Relaxed crystal structures

MgMoO4 (Cmcm), relaxed in r2SCAN:
{"group": "Cmcm", "cell": {"a": 5.739, "b": 8.615, "c": 6.351}, "sites": [["Mg", "4a", 0, 0, 0], ["Mo", "4c", 0, 0.3563, 0.25], ["O", "8f", 0, 0.2376, 0.0296], ["O", "8g", 0.2578, 0.4764, 0.25]]}

Li2MoO4 (I-4), relaxed in r2SCAN:
{"group": "I-4", "cell": {"a": 4.532, "c": 9.059}, "sites": [["Mo", "2a", 0, 0, 0], ["Li", "2b", 0, 0, 0.5], ["Li", "2c", 0, 0.5, 0.25], ["O", "8g", 0.2035, 0.2523, 0.1089]]}

Li2MoO4 (I-42m), relaxed in r2SCAN:
{"group": "I-42m", "cell": {"a": 4.7, "c": 8.424}, "sites": [["Mo", "2a", 0, 0, 0], ["Li", "4d", 0, 0.5, 0.25], ["O", "8i", 0.2139, 0.2139, 0.125]]}

Li2MoO4 (P-42m), relaxed in r2SCAN:
{"group": "P-42m", "cell": {"a": 4.531, "c": 4.42}, "sites": [["Mo", "1a", 0, 0, 0], ["Li", "2f", 0.5, 0, 0.5], ["O", "4n", 0.2211, 0.2211, 0.2401]]}

Li2Mo2O7 (C2/m), relaxed in r2SCAN:
{"group": "C2/m", "cell": {"a": 6.79, "b": 8.387, "c": 5.277, "beta": 107.26}, "sites": [["Li", "4g", 0, 0.3221, 0], ["Mo", "4i", 0.2415, 0, 0.4013], ["O", "2c", 0, 0, 0.5], ["O", "4i", 0.443, 0, 0.7135], ["O", "8j", 0.2129, 0.1726, 0.2138]]}

MgMoO4 (P-43m), relaxed in r2SCAN:
{"group": "P-43m", "cell": {"a": 4.315}, "sites": [["Mo", "1a", 0, 0, 0], ["Mg", "1b", 0.5, 0.5, 0.5], ["O", "4e", 0.2361, 0.2361, 0.2361]]}

MoSi2O7 (C2), relaxed in r2SCAN:
{"group": "C2", "cell": {"a": 8.663, "b": 4.947, "c": 7.724, "beta": 109.48}, "sites": [["Si", "4c", 0.8568, 0, 0.0715], ["Mo", "2b", 0, 0.292, 0.5], ["O", "4c", 0.7727, 0.2586, 0.9487], ["O", "2a", 0, 0.89, 0], ["O", "4c", 0.9299, 0.0856, 0.2855], ["O", "4c", 0.1524, 0.4995, 0.4933]]}

MgMoO4 (Cmcm), relaxed in LDA:
{"group": "Cmcm", "cell": {"a": 5.673, "b": 8.491, "c": 6.236}, "sites": [["Mg", "4a", 0, 0, 0], ["Mo", "4c", 0, 0.3576, 0.25], ["O", "8f", 0, 0.2381, 0.0257], ["O", "8g", 0.2593, 0.4789, 0.25]]}
